Relaxed structures from a DFT study of C on O's site next to F on O's site in HfZrO4 (Pc)

They can include metastable forms and reference structures, such as a clean host or a free molecule. Learned potentials proposed many of the starting structures, and made any amorphous part.

A periodic cell (CFHf24O94Zr24, charge -2, net moment 1 μB), relaxed in DD-r2SCAN (20.5% exact exchange):
144
Lattice="-5.2573 -10.0683 5.0593 -5.2122 5.0342 -10.1186 5.2723 -5.0342 -10.1186" pbc="T T T"
Zr -0.11 -1.18 -17.705
O -1.356 -4.837 -16.425
O -1.362 0.163 -16.448
O -0.678 -2.192 -15.888
Hf -2.41 -6.215 -15.175
Hf 0.201 -3.868 -15.167
Hf -2.407 -1.17 -15.172
O -3.799 -5.234 -13.918
O -1.176 -4.85 -13.908
O -3.852 -0.264 -13.926
O -1.177 0.14 -13.939
O -4.522 -7.925 -13.358
O 0.724 -2.877 -13.363
O -1.903 -2.182 -13.361
O -1.898 -7.196 -13.346
O -4.532 -2.895 -13.349
Zr -5.371 -6.217 -12.67
Zr -2.749 -8.891 -12.635
Zr -0.129 -6.208 -12.639
Zr -2.767 -3.857 -12.615
Zr 2.494 -3.856 -12.648
Zr -0.139 -1.176 -12.648
Zr -2.902 1.048 -12.539
O -3.997 -10.26 -11.373
O -1.375 -9.878 -11.361
O -4 -5.277 -11.363
O 1.266 -5.231 -11.373
O -1.358 -4.865 -11.374
O 3.888 -4.839 -11.381
O -3.967 -0.365 -11.259
O -1.348 0.139 -11.348
O -5.98 -7.265 -10.9
O -3.304 -7.902 -10.814
O -0.681 -7.215 -10.815
O -3.245 -2.919 -10.801
O 1.946 -2.859 -10.836
O -5.954 -2.211 -10.808
O -0.663 -2.205 -10.826
O -3.331 2.155 -10.795
Hf -2.43 -11.232 -10.111
Hf -5.067 -8.894 -10.118
Hf 0.202 -8.897 -10.112
Hf -2.423 -6.204 -10.114
Hf 2.842 -6.201 -10.117
Hf -5.083 -3.919 -10.071
Hf 0.216 -3.875 -10.114
Hf -2.409 -1.214 -10.093
Hf -5.038 1.148 -10.119
O -3.811 -10.256 -8.859
O -1.184 -9.883 -8.863
O 1.462 -5.216 -8.853
O -1.149 -4.85 -8.854
O 4.079 -4.855 -8.867
O -6.424 0.198 -8.852
O -3.724 -5.195 -8.83
C -6.468 -4.918 -8.83
O -3.789 -0.176 -8.82
O -1.173 0.193 -8.843
F -7.172 -7.362 -8.379
O -1.916 -12.221 -8.298
O -4.561 -7.898 -8.345
O 0.711 -7.907 -8.299
O -1.906 -7.195 -8.301
O 3.33 -7.197 -8.306
O 0.717 -2.867 -8.314
O -4.485 -2.826 -8.295
O -1.881 -2.156 -8.282
O -4.538 2.162 -8.298
O -7.167 -2.104 -8.248
Zr -0.125 -11.255 -7.597
Zr -2.779 -8.877 -7.6
Zr 2.49 -8.896 -7.585
Zr -0.123 -6.208 -7.582
Zr -5.341 -6.136 -7.57
Zr -7.944 -3.933 -7.636
Zr -2.742 -3.835 -7.573
Zr 2.495 -3.832 -7.568
Zr -5.381 -1.179 -7.579
Zr -0.125 -1.172 -7.587
Zr -2.763 1.179 -7.576
O -4.002 -10.252 -6.333
O 1.238 -10.259 -6.319
O -1.385 -9.87 -6.343
O -9.219 -5.256 -6.329
O -3.983 -5.181 -6.295
O 1.243 -5.229 -6.318
O -1.371 -4.842 -6.317
O -4.004 -0.181 -6.297
O -1.381 0.194 -6.314
O -6.608 -4.829 -6.21
O -0.69 -12.247 -5.781
O -3.344 -7.866 -5.787
O 1.918 -7.893 -5.769
O -6.004 -7.247 -5.797
O -0.706 -7.211 -5.766
O 1.907 -2.861 -5.787
O -0.715 -2.169 -5.778
O -3.329 2.181 -5.753
O -8.556 -2.862 -5.71
O -3.322 -2.844 -5.742
O -5.923 -2.157 -5.731
Hf 0.214 -13.935 -5.073
Hf -2.431 -11.23 -5.089
Hf -5.082 -8.902 -5.085
Hf 0.189 -8.893 -5.06
Hf -2.432 -6.185 -5.061
Hf 0.199 -3.841 -5.063
Hf -2.445 -1.158 -5.057
Hf -7.672 -6.21 -5.036
Hf -5.064 -3.856 -5.03
O -3.818 -10.252 -3.825
O -1.207 -9.882 -3.848
O -9.059 -5.226 -3.794
O -3.822 -5.222 -3.787
O -6.436 -4.856 -3.753
O -1.225 -4.814 -3.794
O -3.839 -0.195 -3.79
O -1.24 0.214 -3.804
O -1.929 -12.229 -3.293
O -4.561 -7.895 -3.279
O -1.928 -7.182 -3.266
O 0.69 -2.816 -3.322
O -7.172 -7.195 -3.229
O -4.554 -2.883 -3.211
O -1.949 -2.142 -3.24
Zr -2.783 -8.873 -2.57
Zr -0.161 -1.172 -2.552
Zr -5.389 -6.214 -2.506
Zr -0.168 -6.199 -2.507
Zr -2.769 -3.853 -2.515
O -1.403 -9.885 -1.364
O -4.016 -10.219 -1.29
O -4.023 -5.214 -1.249
O -1.404 -4.868 -1.244
O -3.364 -7.869 -0.751
O -5.973 -7.208 -0.702
O -3.331 -2.855 -0.69
O -0.723 -2.198 -0.722
Hf -2.434 -11.131 -0.052
Hf -5.079 -8.896 0.002
Hf -2.441 -6.238 0.028
O -3.932 -10.297 1.22
O -3.837 -5.211 1.261
O -4.549 -7.899 1.778

A periodic cell (CFHf24O94Zr24, charge +1), relaxed in r2SCAN:
144
Lattice="-5.2808 -10.1022 5.078 -5.2348 5.0511 -10.1561 5.2962 -5.0511 -10.1561" pbc="T T T"
Zr -0.088 -1.207 -17.779
O -1.378 -4.904 -16.504
O -1.352 0.191 -16.489
O -0.689 -2.229 -16.008
Hf -2.39 -6.22 -15.229
Hf 0.321 -3.83 -15.222
Hf -2.374 -1.17 -15.239
O -3.77 -5.226 -13.963
O -3.784 -0.21 -13.976
O -1.178 0.224 -13.977
O -1.115 -4.826 -13.948
C 1.224 -2.653 -13.487
O -4.537 -7.918 -13.443
O -1.904 -7.213 -13.42
O -4.496 -2.867 -13.406
O -1.779 -2.201 -13.437
Zr -2.76 -8.919 -12.701
Zr -0.143 -6.277 -12.693
Zr -5.364 -6.232 -12.671
Zr 2.528 -4.188 -12.738
Zr -2.724 -3.866 -12.693
Zr -0.097 -1.123 -12.693
Zr -2.739 1.182 -12.701
O -4.032 -10.276 -11.418
O -1.405 -9.898 -11.398
O -4.006 -5.223 -11.412
O 1.244 -5.224 -11.405
O -1.386 -4.884 -11.399
O 3.922 -4.908 -11.359
O -3.987 -0.197 -11.431
O -1.362 0.227 -11.386
O -3.349 -7.885 -10.906
O -0.696 -7.258 -10.851
O -5.961 -7.212 -10.864
O -3.294 -2.858 -10.864
O -5.954 -2.191 -10.867
O -0.63 -2.2 -10.854
O -3.331 2.203 -10.901
F 2.022 -2.925 -10.678
Hf -2.538 -11.267 -10.195
Hf -5.074 -8.893 -10.151
Hf -2.447 -6.24 -10.157
Hf -5.058 -3.867 -10.153
Hf -2.402 -1.179 -10.158
Hf -5.048 1.15 -10.174
Hf 0.182 -8.958 -10.129
Hf 2.849 -6.272 -10.122
Hf 0.126 -3.922 -10.12
O -3.795 -10.13 -8.91
O -1.173 -10.074 -8.864
O 1.445 -5.253 -8.896
O -3.811 -5.237 -8.888
O -1.189 -4.88 -8.883
O 4.088 -4.868 -8.871
O -6.457 -4.845 -8.895
O -3.804 -0.213 -8.912
O -6.432 0.181 -8.894
O -1.151 0.166 -8.89
O -2.511 -12.379 -8.403
O -1.9 -7.246 -8.361
O 0.718 -2.897 -8.353
O -4.545 2.166 -8.406
O 0.697 -7.97 -8.312
O -4.557 -7.886 -8.323
O -7.2 -7.2 -8.338
O 3.346 -7.225 -8.343
O -4.561 -2.888 -8.329
O -7.214 -2.17 -8.334
O -1.91 -2.181 -8.337
Zr -2.756 1.161 -7.663
Zr -2.759 -8.895 -7.596
Zr 2.534 -8.924 -7.602
Zr -5.415 -6.211 -7.615
Zr -0.117 -6.25 -7.605
Zr -8.053 -3.865 -7.613
Zr -2.779 -3.873 -7.612
Zr 2.51 -3.868 -7.617
Zr -5.403 -1.184 -7.601
Zr -0.111 -1.192 -7.615
Zr -0.055 -11.242 -7.541
O -4.004 -0.189 -6.351
O -3.96 -10.325 -6.303
O 1.253 -10.274 -6.316
O -1.34 -9.867 -6.319
O -9.295 -5.23 -6.331
O -4.028 -5.248 -6.328
O 1.262 -5.248 -6.346
O -1.388 -4.871 -6.346
O -6.68 -4.845 -6.333
O -1.384 0.175 -6.349
O -3.346 2.215 -5.962
O -0.787 -12.313 -5.848
O -3.328 -7.916 -5.768
O 1.94 -7.902 -5.784
O -5.961 -7.226 -5.78
O -0.694 -7.221 -5.774
O -3.343 -2.889 -5.784
O 1.932 -2.857 -5.801
O -8.65 -2.813 -5.821
O -5.968 -2.208 -5.774
O -0.698 -2.219 -5.8
Hf 0.179 -13.981 -5.078
Hf -5.07 -8.91 -5.063
Hf 0.225 -8.878 -5.058
Hf -7.711 -6.234 -5.081
Hf -2.446 -6.211 -5.07
Hf -5.088 -3.898 -5.065
Hf 0.204 -3.903 -5.092
Hf -2.423 -1.227 -5.127
Hf -2.376 -11.164 -5.029
O -3.805 -10.27 -3.786
O -1.176 -9.91 -3.813
O -3.831 -5.259 -3.796
O -9.095 -5.23 -3.817
O -6.472 -4.865 -3.801
O -1.195 -4.858 -3.818
O -3.865 -0.347 -3.844
O -1.198 0.142 -3.833
O -1.919 -12.262 -3.269
O -7.189 -7.229 -3.291
O -1.921 -7.223 -3.261
O 0.703 -2.902 -3.282
O -4.578 -7.932 -3.233
O -4.589 -2.931 -3.232
O -1.941 -2.166 -3.243
Zr -2.785 -8.892 -2.503
Zr -5.439 -6.236 -2.512
Zr -0.145 -6.222 -2.539
Zr -2.794 -3.872 -2.526
Zr -0.117 -1.229 -2.524
O -1.407 -9.9 -1.26
O -1.408 -4.874 -1.264
O -4.04 -10.292 -1.248
O -4.055 -5.25 -1.232
O -3.374 -7.905 -0.689
O -6.043 -7.242 -0.679
O -3.375 -2.872 -0.692
O -0.728 -2.229 -0.723
Hf -2.469 -11.261 0.001
Hf -5.118 -8.921 -0.018
Hf -2.454 -6.221 0.006
O -3.858 -10.272 1.272
O -3.816 -5.239 1.291
O -4.715 -7.929 1.824

A periodic cell (CFHf24O94Zr24, charge -1), relaxed in r2SCAN:
144
Lattice="-5.2808 -10.1022 5.078 -5.2348 5.0511 -10.1561 5.2962 -5.0511 -10.1561" pbc="T T T"
Zr -0.104 -1.174 -17.773
O -1.362 -4.849 -16.482
O -1.363 0.162 -16.491
O -0.672 -2.194 -15.931
Hf -2.416 -6.238 -15.235
Hf 0.21 -3.887 -15.232
Hf -2.413 -1.191 -15.241
O -3.809 -5.252 -13.975
O -1.173 -4.858 -13.957
O -3.835 -0.257 -13.955
O -1.202 0.195 -13.959
O -4.542 -7.951 -13.408
O -1.905 -7.213 -13.397
O -4.559 -2.911 -13.417
O 0.723 -2.891 -13.411
O -1.912 -2.174 -13.411
Zr -2.754 -8.921 -12.69
Zr -5.386 -6.234 -12.723
Zr -0.126 -6.226 -12.684
Zr -2.77 -3.876 -12.679
Zr 2.512 -3.872 -12.693
Zr -0.127 -1.195 -12.696
Zr -2.835 1.031 -12.645
O -4.012 -10.289 -11.414
O -1.384 -9.911 -11.401
O -4.012 -5.277 -11.404
O 1.266 -5.242 -11.403
O -1.371 -4.859 -11.405
O 3.905 -4.866 -11.419
O -4.031 -0.216 -11.404
O -1.402 0.146 -11.403
O -3.321 -7.918 -10.854
O -6.006 -7.284 -10.936
O -0.685 -7.235 -10.853
O -3.292 -2.862 -10.886
O 1.95 -2.86 -10.874
O -5.967 -2.202 -10.854
O -3.329 2.168 -10.876
O -0.665 -2.191 -10.849
Hf -2.439 -11.272 -10.154
Hf -5.075 -8.912 -10.164
Hf 0.201 -8.924 -10.151
Hf -2.428 -6.22 -10.152
Hf 2.846 -6.215 -10.143
Hf -5.104 -3.932 -10.108
Hf 0.219 -3.879 -10.144
Hf -2.434 -1.214 -10.13
Hf -5.074 1.18 -10.143
O -3.837 -10.297 -8.893
O -1.189 -9.914 -8.896
O -3.735 -5.201 -8.868
O 1.475 -5.226 -8.871
C -6.494 -4.933 -8.87
O -1.149 -4.86 -8.88
O 4.099 -4.859 -8.89
O -3.809 -0.177 -8.891
O -6.449 0.207 -8.882
O -1.177 0.199 -8.885
O -4.587 -7.918 -8.38
F -7.219 -7.369 -8.369
O -1.929 -12.265 -8.333
O 0.711 -7.933 -8.331
O -1.921 -7.213 -8.329
O 3.344 -7.215 -8.324
O 0.72 -2.878 -8.324
O -4.502 -2.833 -8.335
O -1.893 -2.155 -8.328
O -7.2 -2.115 -8.287
O -4.555 2.17 -8.335
Zr -7.98 -3.953 -7.668
Zr -0.128 -11.3 -7.632
Zr -2.795 -8.905 -7.632
Zr 2.5 -8.928 -7.618
Zr -0.122 -6.228 -7.608
Zr -5.351 -6.146 -7.596
Zr -2.746 -3.844 -7.597
Zr 2.512 -3.838 -7.579
Zr -5.409 -1.187 -7.611
Zr -0.124 -1.171 -7.62
Zr -2.77 1.181 -7.612
O -4.041 -10.276 -6.351
O -1.401 -9.908 -6.367
O 1.239 -10.298 -6.346
O -9.264 -5.269 -6.349
O -3.996 -5.193 -6.316
O 1.244 -5.249 -6.32
O -1.374 -4.851 -6.328
O -4.019 -0.184 -6.332
O -1.386 0.189 -6.337
O -6.637 -4.848 -6.235
O -0.698 -12.295 -5.802
O -3.356 -7.89 -5.805
O 1.926 -7.919 -5.789
O -6.023 -7.276 -5.824
O -0.709 -7.239 -5.783
O 1.925 -2.88 -5.751
O -3.33 -2.847 -5.762
O -5.947 -2.167 -5.756
O -0.698 -2.18 -5.778
O -3.343 2.189 -5.78
O -8.593 -2.868 -5.731
Hf 0.219 -13.979 -5.092
Hf -2.441 -11.27 -5.107
Hf -5.099 -8.919 -5.095
Hf 0.182 -8.936 -5.099
Hf -7.707 -6.238 -5.066
Hf -2.442 -6.206 -5.085
Hf 0.2 -3.864 -5.069
Hf -2.446 -1.163 -5.074
Hf -5.082 -3.864 -5.048
O -1.207 -9.915 -3.865
O -3.836 -10.294 -3.837
O -9.094 -5.248 -3.81
O -3.828 -5.241 -3.801
O -6.456 -4.867 -3.768
O -1.206 -4.863 -3.799
O -3.844 -0.199 -3.804
O -1.235 0.21 -3.811
O -1.944 -12.262 -3.293
O -4.583 -7.924 -3.294
O -1.948 -7.216 -3.278
O -1.931 -2.168 -3.256
O -7.205 -7.22 -3.249
O -4.57 -2.886 -3.226
O 0.706 -2.931 -3.218
Zr -2.801 -8.914 -2.583
Zr -0.189 -6.278 -2.526
Zr -5.413 -6.232 -2.517
Zr -2.78 -3.872 -2.521
Zr -0.157 -1.184 -2.55
O -1.4 -9.904 -1.37
O -4.03 -10.257 -1.291
O -4.048 -5.231 -1.25
O -1.418 -4.876 -1.242
O -3.373 -7.897 -0.748
O -6 -7.241 -0.705
O -3.345 -2.857 -0.69
O -0.719 -2.191 -0.695
Hf -2.435 -11.158 -0.069
Hf -5.1 -8.929 0.003
Hf -2.458 -6.252 0.026
O -3.951 -10.379 1.23
O -3.854 -5.233 1.263
O -4.57 -7.942 1.783

A periodic cell (CFHf24O94Zr24, charge -2, net moment 1 μB), relaxed in r2SCAN:
144
Lattice="-5.2808 -10.1022 5.078 -5.2348 5.0511 -10.1561 5.2962 -5.0511 -10.1561" pbc="T T T"
Zr -0.108 -1.179 -17.775
O -1.364 -4.851 -16.483
O -1.367 0.166 -16.505
O -0.674 -2.199 -15.944
Hf -2.419 -6.236 -15.233
Hf 0.204 -3.884 -15.226
Hf -2.412 -1.176 -15.239
O -3.813 -5.263 -13.969
O -1.178 -4.863 -13.961
O -3.858 -0.289 -13.984
O -1.191 0.164 -13.982
O -4.548 -7.957 -13.405
O -1.91 -7.217 -13.396
O -4.549 -2.912 -13.408
O 0.726 -2.891 -13.413
O -1.909 -2.18 -13.412
Zr -2.76 -8.922 -12.687
Zr -5.39 -6.234 -12.721
Zr -0.13 -6.227 -12.689
Zr -2.785 -3.864 -12.667
Zr 2.509 -3.871 -12.697
Zr -0.133 -1.184 -12.7
Zr -2.899 1.022 -12.618
O -4.015 -10.294 -11.413
O -1.384 -9.912 -11.402
O -4.018 -5.292 -11.399
O 1.27 -5.248 -11.412
O -1.364 -4.876 -11.412
O 3.905 -4.86 -11.42
O -1.361 0.146 -11.4
O -3.983 -0.328 -11.316
O -3.32 -7.924 -10.852
O -6.006 -7.288 -10.931
O -0.685 -7.242 -10.854
O 1.956 -2.866 -10.873
O -0.663 -2.208 -10.862
O -3.348 2.164 -10.865
O -3.268 -2.908 -10.847
O -5.977 -2.214 -10.832
Hf -2.438 -11.271 -10.152
Hf -5.084 -8.919 -10.159
Hf 0.205 -8.927 -10.154
Hf -2.431 -6.222 -10.155
Hf 2.853 -6.221 -10.155
Hf 0.219 -3.886 -10.155
Hf -5.103 -3.931 -10.108
Hf -2.419 -1.211 -10.133
Hf -5.062 1.163 -10.146
O -3.828 -10.294 -8.893
O -1.185 -9.914 -8.897
O -3.736 -5.214 -8.862
O 1.473 -5.234 -8.884
C -6.494 -4.933 -8.866
O -1.15 -4.862 -8.887
O 4.099 -4.865 -8.899
O -3.802 -0.178 -8.857
O -6.448 0.202 -8.881
O -1.174 0.198 -8.881
O -4.587 -7.926 -8.375
F -7.219 -7.376 -8.374
O -1.928 -12.26 -8.33
O 0.711 -7.935 -8.334
O -1.919 -7.217 -8.334
O 3.343 -7.218 -8.335
O 0.717 -2.879 -8.341
O -4.51 -2.842 -8.32
O -1.894 -2.158 -8.317
O -7.204 -2.112 -8.277
O -4.558 2.168 -8.332
Zr -7.981 -3.952 -7.668
Zr -0.125 -11.294 -7.628
Zr -2.789 -8.906 -7.63
Zr 2.501 -8.927 -7.617
Zr -5.36 -6.157 -7.596
Zr -0.122 -6.229 -7.614
Zr -2.751 -3.847 -7.601
Zr 2.507 -3.841 -7.595
Zr -5.406 -1.186 -7.609
Zr -0.123 -1.175 -7.619
Zr -2.772 1.181 -7.604
O -4.023 -10.287 -6.353
O -1.395 -9.906 -6.366
O 1.241 -10.294 -6.339
O -9.262 -5.274 -6.349
O -4 -5.197 -6.315
O 1.247 -5.244 -6.339
O -1.376 -4.858 -6.338
O -4.023 -0.184 -6.319
O -1.388 0.191 -6.336
O -6.641 -4.848 -6.234
O -0.694 -12.294 -5.801
O -3.357 -7.891 -5.806
O 1.929 -7.915 -5.795
O -6.023 -7.271 -5.808
O -0.71 -7.24 -5.79
O -3.335 -2.851 -5.758
O 1.918 -2.87 -5.787
O -5.95 -2.168 -5.75
O -0.713 -2.181 -5.794
O -3.342 2.189 -5.773
O -8.595 -2.869 -5.728
Hf 0.218 -13.982 -5.095
Hf -2.439 -11.268 -5.11
Hf -5.098 -8.93 -5.105
Hf 0.194 -8.92 -5.079
Hf -7.709 -6.24 -5.065
Hf -2.438 -6.205 -5.081
Hf -5.086 -3.87 -5.051
Hf 0.201 -3.857 -5.081
Hf -2.453 -1.163 -5.075
O -1.209 -9.912 -3.864
O -3.832 -10.292 -3.84
O -9.096 -5.25 -3.81
O -3.84 -5.245 -3.803
O -6.463 -4.869 -3.769
O -1.235 -4.825 -3.813
O -3.852 -0.199 -3.804
O -1.241 0.218 -3.818
O -1.941 -12.263 -3.299
O -4.587 -7.927 -3.289
O -1.946 -7.204 -3.28
O 0.685 -2.872 -3.292
O -1.96 -2.146 -3.251
O -7.211 -7.219 -3.246
O -4.578 -2.894 -3.225
Zr -2.794 -8.903 -2.585
Zr -0.16 -1.182 -2.559
Zr -5.414 -6.235 -2.521
Zr -0.173 -6.219 -2.515
Zr -2.782 -3.869 -2.529
O -1.406 -9.911 -1.367
O -4.033 -10.254 -1.293
O -4.044 -5.233 -1.252
O -1.413 -4.874 -1.241
O -3.377 -7.896 -0.749
O -6.001 -7.239 -0.705
O -3.347 -2.86 -0.691
O -0.725 -2.206 -0.712
Hf -2.439 -11.163 -0.059
Hf -5.099 -8.928 -0.001
Hf -2.45 -6.259 0.026
O -3.946 -10.352 1.224
O -3.851 -5.233 1.265
O -4.573 -7.934 1.783
